Relaxed structures from a DFT study of Ga on Al's site near the interface of amorphous Al2O3 on amorphous InGaZnO4

They can include metastable forms and reference structures, such as a clean host or a free molecule. Learned potentials proposed many of the starting structures, and made any amorphous part.

A periodic cell (Al51Ga21In20O158Zn20), relaxed in HSE06:
270
Lattice="11 0 0 0 11 0 0 0 25.6374" pbc="T T T"
O 7.575 9.46 0.219
O 0.265 9.902 0.217
Ga 8.305 3.748 0.293
In 2.583 3.951 0.477
Zn 6.913 0.226 0.649
O 5.697 7.19 0.635
Zn 3.543 0.55 0.668
In 9.407 9.07 1.039
Ga 5.685 5.306 1.06
O 8.977 5.323 1.071
In 10.95 6.128 1.147
In 3.576 7.516 1.06
O 1.388 7.705 1.113
O 5.832 3.224 1.165
O 3.833 5.395 1.279
O 3.053 2.215 1.633
O 9.084 2.681 1.605
Zn 10.994 2.882 1.606
O 3.338 9.811 1.578
O 0.389 0.951 1.713
Zn 1.46 9.643 1.81
O 0.914 4.471 2.184
O 5.812 0.287 2.321
O 9.653 7.53 2.515
O 8.802 10.561 2.47
Ga 5.812 2.109 2.56
O 6.377 5.568 2.849
Zn 8.438 5.798 2.921
Ga 10.367 0.288 3.069
O 4.29 7.702 3.065
Ga 2.845 2.025 3.43
Zn 8.856 2.86 3.51
O 0.408 9.721 3.479
In 4.267 9.88 3.458
O 1.065 6.715 3.705
O 7.167 2.054 3.806
O 4.602 2.666 3.873
Ga 10.746 7.974 3.942
Zn 4.994 4.676 3.97
Ga 1.353 4.872 3.963
O 2.905 0.352 4.122
In 7.374 10.909 4.114
O 9.301 4.553 4.255
Zn 2.882 7.117 4.261
In 6.011 7.331 4.274
O 1.645 3.009 4.367
O 6.021 9.388 4.404
O 10.119 1.454 4.468
O 3.212 5.182 4.563
O 7.887 6.907 4.998
Zn 1.607 10.184 5.021
O 2.968 8.834 5.115
Ga 5.697 2.409 5.498
O 6.168 4.21 5.516
O 8.739 10.074 5.487
Zn 0.13 2.966 5.672
O 10.62 8.122 5.735
O 6.565 0.879 5.927
O 0.858 4.919 5.885
In 8.238 5.013 5.941
O 5.055 6.851 6.115
In 2.786 4.046 6.376
In 9.767 0.545 6.461
O 4.135 2.332 6.583
In 8.643 8.235 6.553
Zn 0.276 6.553 6.712
O 0.818 10.747 6.715
In 3.868 8.311 6.919
O 9.728 2.602 7.018
Zn 2.736 0.953 7.111
O 1.488 2.543 7.187
O 4.149 10.407 7.286
Zn 5.632 5.411 7.374
O 9.386 6.319 7.358
O 1.732 7.715 7.598
In 6.37 10.825 7.657
O 7.425 4.444 7.772
O 7.063 8.824 7.806
Ga 0.82 9.324 7.912
O 3.996 4.507 7.997
O 8.44 0.429 8.126
In 8.086 2.562 8.479
O 6.086 1.895 8.645
Ga 4.419 2.731 8.552
O 10.136 9.081 8.655
In 0.248 3.028 8.821
Zn 8.552 5.522 8.998
O 4.199 8.343 9.015
O 3.339 1.181 9.117
Ga 3.889 10.241 9.177
O 5.921 6.126 9.273
O 1.979 9.79 9.342
O 10.969 1.11 9.573
O 9.424 3.791 9.607
Zn 2.272 7.63 9.565
In 6.295 8.152 9.641
O 5.703 10.389 9.773
In 9.374 10.913 9.947
O 1.717 3.911 9.965
Ga 9.991 7.917 10.147
Zn 1.672 0.522 10.159
O 8.338 7.059 10.226
O 4.535 3.444 10.367
Ga 4.712 5.302 10.368
O 0.504 6.953 10.363
Zn 6.139 1.24 10.546
O 8.093 1.476 10.579
O 3.228 6.446 10.757
Ga 2.879 3.029 11.175
O 9.75 9.385 11.311
In 1.247 5.361 11.542
O 2.192 1.431 11.731
In 9.178 2.829 11.704
O 3.381 9.371 11.868
O 5.454 5.941 12.027
Zn 7.555 6.267 11.975
Ga 4.231 7.529 11.99
O 5.894 8.497 11.953
O 10.976 3.688 12.077
O 5.266 1.216 12.237
O 8.158 4.518 12.419
Zn 4.997 10.335 12.42
O 2.854 4.281 12.491
O 10.158 1.164 12.848
Ga 0.987 1.293 13.107
Ga 9.791 8.935 13.107
O 8.294 7.756 13.208
Zn 4.352 4.911 13.447
O 0.55 8.301 13.44
Ga 2.292 9.126 13.357
O 3.28 7.356 13.524
O 0.575 5.666 13.564
Ga 5.938 2.033 13.701
O 7.788 2.187 13.799
Ga 6.686 8.435 13.773
Ga 10.989 3.993 13.905
O 5.872 3.838 14.005
O 1.55 10.768 13.951
Al 7.742 4.058 14.072
O 6.245 10.185 14.083
O 1.083 2.605 14.359
Al 0.653 6.982 14.644
O 9.483 9.93 14.597
In 9.297 1.059 14.814
O 9.426 3.853 14.892
O 7.462 5.583 15.045
O 3.1 9.221 15.13
O 5.749 7.612 15.231
Al 3.649 7.502 15.34
O 5.319 1.448 15.384
O 4.144 5.697 15.365
O 10.204 7.221 15.598
O 1.977 6.743 15.732
Al 1.951 10.436 15.697
Al 6.184 10.928 15.685
O 3.083 3.408 15.885
Al 5.839 5.691 15.851
Al 1.401 2.536 16.134
Al 2.489 5.053 16.146
Al 8.646 6.473 16.067
Al 9.835 8.959 16.051
O 7.824 0.299 16.236
O 2.241 1.007 16.334
O 10.532 1.88 16.417
Al 4.603 2.751 16.44
O 0.707 4.266 16.395
O 8.201 8.231 16.376
O 0.459 9.657 16.394
Al 9.839 3.567 16.701
O 5.76 4.09 16.782
O 5.534 9.749 16.806
Al 6.521 8.217 16.942
O 8.917 5.131 17.217
O 8.078 2.787 17.251
O 3.959 7.671 17.299
O 6.649 6.393 17.375
Al 7.289 4.295 17.638
O 2.72 10.158 17.699
Al 7.907 1.137 17.792
O 4.3 1.916 17.948
O 2.591 5.233 17.905
Al 4.191 9.315 17.855
O 1.531 2.54 18.122
Al 0.973 9.572 18.109
Al 2.631 1.044 18.172
Al 2.753 6.893 18.368
O 10.285 3.481 18.539
Al 1.121 4.324 18.508
O 1.377 7.94 18.579
O 10.19 9.077 18.586
O 6.491 0.525 18.661
Al 10.895 1.789 18.729
O 6.741 8.492 18.722
O 9.336 0.799 18.764
O 0.863 0.187 18.87
O 0.091 5.747 18.855
Al 9.452 5.038 19.226
Al 7.2 6.777 19.153
O 7.453 4.73 19.342
Al 10.687 7.422 19.283
O 8.932 6.822 19.353
Al 5.118 1.492 19.488
O 4.554 9.342 19.637
Al 9.487 10.29 19.669
Al 6.384 9.96 19.801
O 3.347 0.862 19.902
O 3.47 6.761 19.974
O 1.839 4.27 20.311
O 5.952 6.384 20.36
O 0.44 1.891 20.503
O 5.981 2.793 20.46
O 7.996 10.169 20.514
Al 0.969 0.176 20.752
Al 6.147 4.617 20.788
Al 4.856 7.762 20.756
O 5.577 0.343 20.894
O 2.058 9.739 20.858
O 9.77 4.7 20.953
Al 2.938 5.464 21.036
O 0.112 7.449 21.005
Al 3.75 10.441 20.962
O 10.435 10.356 21.107
Al 1.307 3.028 21.45
O 6.208 8.78 21.461
O 4.365 4.561 21.625
Al 6.597 1.658 21.815
Al 0.07 5.763 21.813
Al 1.662 8.154 21.773
O 3.626 8.276 22.01
Al 7.594 9.618 22.14
O 8.257 2.341 22.245
O 1.843 6.281 22.157
O 7.18 4.848 22.304
Al 8.864 4.194 22.39
O 2.682 2.45 22.486
O 1 0.425 22.563
O 0.461 3.99 22.633
O 3.864 10.938 22.761
Al 4.137 3.356 22.901
Al 10.602 10.219 22.887
O 7 0.106 23.014
O 9.053 9.066 22.999
O 5.603 2.386 23.124
O 9.794 5.927 23.093
Al 2.464 0.855 23.306
O 0.752 8.823 23.274
O 5.036 6.459 23.591
Al 4.151 7.924 23.631
Al 6.576 5.757 23.706
Al 5.352 10.842 23.725
Al 9.286 7.449 23.758
Al 8.691 1.713 23.859
O 9.981 0.522 24.182
O 9.312 3.536 24.19
O 7.586 7.154 24.187
O 5.369 9.136 24.241
Al 0.097 3.929 24.317
O 4.056 3.473 24.668
O 2.834 8.051 24.762
O 2.143 0.539 24.966
Al 5.712 2.648 25.013
Al 1.042 8.381 25.006
O 6.688 4.609 25.096
O 5.195 0.813 25.218
O 7.5 1.96 25.173
O 0.997 5.123 25.22
O 10.264 7.652 25.229
Al 6.559 8.214 25.18
O 0.567 2.564 25.321
Al 0.43 0.737 25.481

A periodic cell (Al51Ga21In20O158Zn20, charge -1, net moment 1 μB), relaxed in HSE06:
270
Lattice="11 0 0 0 11 0 0 0 25.6374" pbc="T T T"
O 7.579 9.466 0.202
O 0.272 9.906 0.2
Ga 8.3 3.759 0.295
In 2.575 3.953 0.478
O 5.689 7.185 0.611
Zn 6.934 0.234 0.665
Zn 3.553 0.552 0.677
In 9.41 9.076 1.036
Ga 5.68 5.304 1.059
O 8.971 5.335 1.061
In 3.571 7.52 1.059
O 1.386 7.71 1.101
O 5.829 3.225 1.155
In 10.949 6.132 1.156
O 3.828 5.4 1.261
O 3.053 2.219 1.628
O 9.083 2.688 1.592
Zn 10.992 2.881 1.613
O 3.337 9.806 1.565
O 0.384 0.95 1.704
Zn 1.458 9.647 1.809
O 0.924 4.471 2.167
O 5.798 0.295 2.304
O 8.791 10.579 2.438
O 9.655 7.536 2.503
Ga 5.804 2.115 2.557
O 6.373 5.562 2.835
Zn 8.432 5.809 2.926
Ga 10.358 0.288 3.065
O 4.285 7.699 3.057
Ga 2.838 2.031 3.429
Zn 8.856 2.862 3.507
O 0.4 9.723 3.469
In 4.259 9.878 3.456
O 1.063 6.716 3.679
O 7.166 2.057 3.79
O 4.595 2.671 3.869
Ga 10.743 7.973 3.94
Zn 4.994 4.683 3.976
Ga 1.347 4.874 3.958
O 2.892 0.351 4.102
In 7.37 10.917 4.112
O 9.315 4.557 4.239
O 1.626 3.011 4.35
Zn 2.878 7.117 4.263
In 6.01 7.332 4.276
O 6.022 9.388 4.382
O 10.112 1.462 4.452
O 3.207 5.183 4.558
O 7.897 6.901 4.974
Zn 1.6 10.187 5.022
O 2.966 8.838 5.109
Ga 5.683 2.415 5.502
O 6.17 4.21 5.511
O 8.746 10.076 5.461
Zn 0.123 2.98 5.668
O 10.627 8.125 5.732
O 6.539 0.875 5.91
O 0.856 4.932 5.876
In 8.252 5.007 5.938
O 5.05 6.851 6.113
In 2.78 4.07 6.39
In 9.766 0.551 6.451
In 8.638 8.239 6.539
O 4.119 2.346 6.582
Zn 0.274 6.558 6.725
O 0.825 10.759 6.72
In 3.863 8.314 6.923
O 9.716 2.619 7.006
Zn 2.717 0.96 7.109
O 1.48 2.561 7.184
O 4.14 10.414 7.293
Zn 5.638 5.418 7.372
O 9.384 6.325 7.356
O 1.732 7.716 7.605
In 6.354 10.834 7.655
O 7.418 4.452 7.769
O 7.052 8.834 7.793
Ga 0.818 9.328 7.913
O 3.999 4.519 8.013
O 8.426 0.439 8.11
In 8.076 2.568 8.469
O 6.072 1.895 8.638
Ga 4.407 2.734 8.552
O 10.133 9.084 8.661
In 0.239 3.041 8.815
Zn 8.543 5.531 8.993
O 4.194 8.347 9.024
O 3.318 1.196 9.119
Ga 3.876 10.248 9.184
O 5.93 6.131 9.277
O 1.97 9.797 9.353
O 10.938 1.139 9.612
O 9.413 3.799 9.61
Zn 2.275 7.634 9.572
In 6.301 8.162 9.632
O 5.678 10.4 9.802
In 9.351 10.902 9.931
O 1.719 3.909 9.97
Zn 1.648 0.535 10.152
O 8.343 7.055 10.239
Ga 9.995 7.917 10.152
O 4.54 3.44 10.377
Ga 4.714 5.301 10.357
O 0.514 6.959 10.381
Zn 6.128 1.256 10.547
O 8.08 1.477 10.583
O 3.231 6.44 10.764
Ga 2.879 3.022 11.174
O 9.762 9.383 11.322
In 1.258 5.36 11.541
O 2.191 1.425 11.737
In 9.189 2.834 11.671
O 3.38 9.361 11.877
O 5.456 5.933 12.028
Zn 7.558 6.255 11.967
Ga 4.233 7.523 11.993
O 5.892 8.493 11.98
O 10.981 3.689 12.075
O 5.261 1.217 12.25
O 8.162 4.506 12.432
Zn 5.013 10.33 12.388
O 2.851 4.266 12.502
O 10.156 1.182 12.868
Ga 0.987 1.293 13.109
Ga 9.791 8.923 13.106
O 8.298 7.74 13.229
Zn 4.358 4.904 13.433
Ga 2.294 9.123 13.36
O 3.282 7.348 13.532
O 0.554 8.298 13.457
O 0.586 5.655 13.576
Ga 5.933 2.027 13.714
O 7.778 2.18 13.84
Ga 6.686 8.43 13.774
Ga 10.986 3.985 13.897
O 5.868 3.833 14.021
O 1.547 10.767 13.958
Al 7.744 4.044 14.08
O 6.256 10.182 14.092
O 1.08 2.603 14.37
Al 0.661 6.974 14.649
O 9.485 9.923 14.598
In 9.298 1.052 14.818
O 9.433 3.857 14.903
O 7.463 5.567 15.058
O 3.096 9.214 15.14
O 5.749 7.602 15.241
Al 3.651 7.495 15.342
O 5.318 1.44 15.401
O 4.142 5.689 15.371
O 10.211 7.211 15.605
O 1.979 6.737 15.746
Al 1.945 10.431 15.698
Al 6.191 10.921 15.689
O 3.083 3.399 15.896
Al 5.836 5.679 15.851
Al 9.835 8.95 16.045
Al 1.401 2.53 16.142
Al 8.652 6.463 16.062
O 7.83 0.288 16.249
Al 2.497 5.047 16.15
O 2.236 0.998 16.343
O 10.533 1.876 16.433
Al 4.603 2.742 16.449
O 0.712 4.261 16.419
O 8.205 8.218 16.383
O 0.455 9.653 16.403
Al 9.842 3.565 16.706
O 5.755 4.083 16.795
O 5.537 9.742 16.81
Al 6.521 8.206 16.94
O 8.919 5.129 17.224
O 8.077 2.784 17.255
O 3.961 7.667 17.304
O 6.644 6.382 17.383
Al 7.289 4.295 17.639
O 2.72 10.151 17.711
Al 7.907 1.134 17.796
O 2.599 5.228 17.911
Al 4.193 9.311 17.855
O 4.295 1.908 17.957
O 1.533 2.534 18.132
Al 0.972 9.567 18.117
Al 2.629 1.036 18.18
Al 2.754 6.89 18.368
O 10.283 3.477 18.545
Al 1.12 4.321 18.501
O 1.376 7.933 18.58
O 10.193 9.074 18.602
O 6.49 0.52 18.663
Al 10.894 1.786 18.728
O 6.744 8.487 18.721
O 9.334 0.798 18.771
O 0.86 0.184 18.874
O 0.089 5.744 18.855
Al 9.452 5.033 19.229
Al 7.2 6.772 19.153
O 7.455 4.722 19.345
Al 10.686 7.417 19.286
O 8.931 6.816 19.36
Al 5.115 1.482 19.493
O 4.557 9.336 19.636
Al 9.488 10.29 19.676
Al 6.384 9.953 19.801
O 3.342 0.852 19.911
O 3.47 6.76 19.977
O 1.835 4.271 20.31
O 5.95 6.377 20.356
O 0.438 1.891 20.505
O 5.982 2.785 20.458
O 7.996 10.166 20.515
Al 0.971 0.177 20.755
Al 6.147 4.609 20.786
Al 4.859 7.756 20.758
O 5.576 0.335 20.894
O 2.05 9.732 20.851
O 9.773 4.695 20.954
Al 2.938 5.461 21.034
O 0.112 7.444 21.006
Al 3.747 10.425 20.968
O 10.434 10.363 21.113
Al 1.306 3.028 21.449
O 6.214 8.771 21.456
O 4.364 4.553 21.614
Al 6.598 1.651 21.817
Al 0.073 5.759 21.816
Al 1.66 8.154 21.773
O 3.629 8.293 22.003
Al 7.594 9.615 22.141
O 8.256 2.339 22.243
O 1.849 6.283 22.156
O 7.179 4.847 22.299
Al 8.861 4.195 22.39
O 2.683 2.45 22.48
O 1.008 0.422 22.563
O 0.469 3.995 22.634
O 3.865 10.938 22.762
Al 4.137 3.355 22.899
Al 10.604 10.222 22.892
O 6.995 0.102 23.009
O 9.054 9.066 22.996
O 5.602 2.386 23.118
O 9.79 5.929 23.087
Al 2.47 0.859 23.309
O 0.752 8.824 23.268
O 5.032 6.458 23.549
Al 4.151 7.924 23.626
Al 6.571 5.76 23.699
Al 5.352 10.842 23.73
Al 9.283 7.45 23.757
Al 8.697 1.723 23.86
O 9.984 0.528 24.174
O 9.313 3.541 24.18
O 7.581 7.157 24.175
O 5.37 9.134 24.233
Al 0.097 3.934 24.318
O 4.053 3.474 24.661
O 2.833 8.048 24.75
O 2.15 0.551 24.967
Al 5.71 2.647 25.011
Al 1.042 8.38 25.002
O 6.684 4.61 25.083
O 5.196 0.816 25.213
O 7.5 1.963 25.166
O 0.992 5.133 25.212
O 10.263 7.655 25.22
Al 6.561 8.219 25.177
O 0.565 2.568 25.315
Al 0.436 0.741 25.482
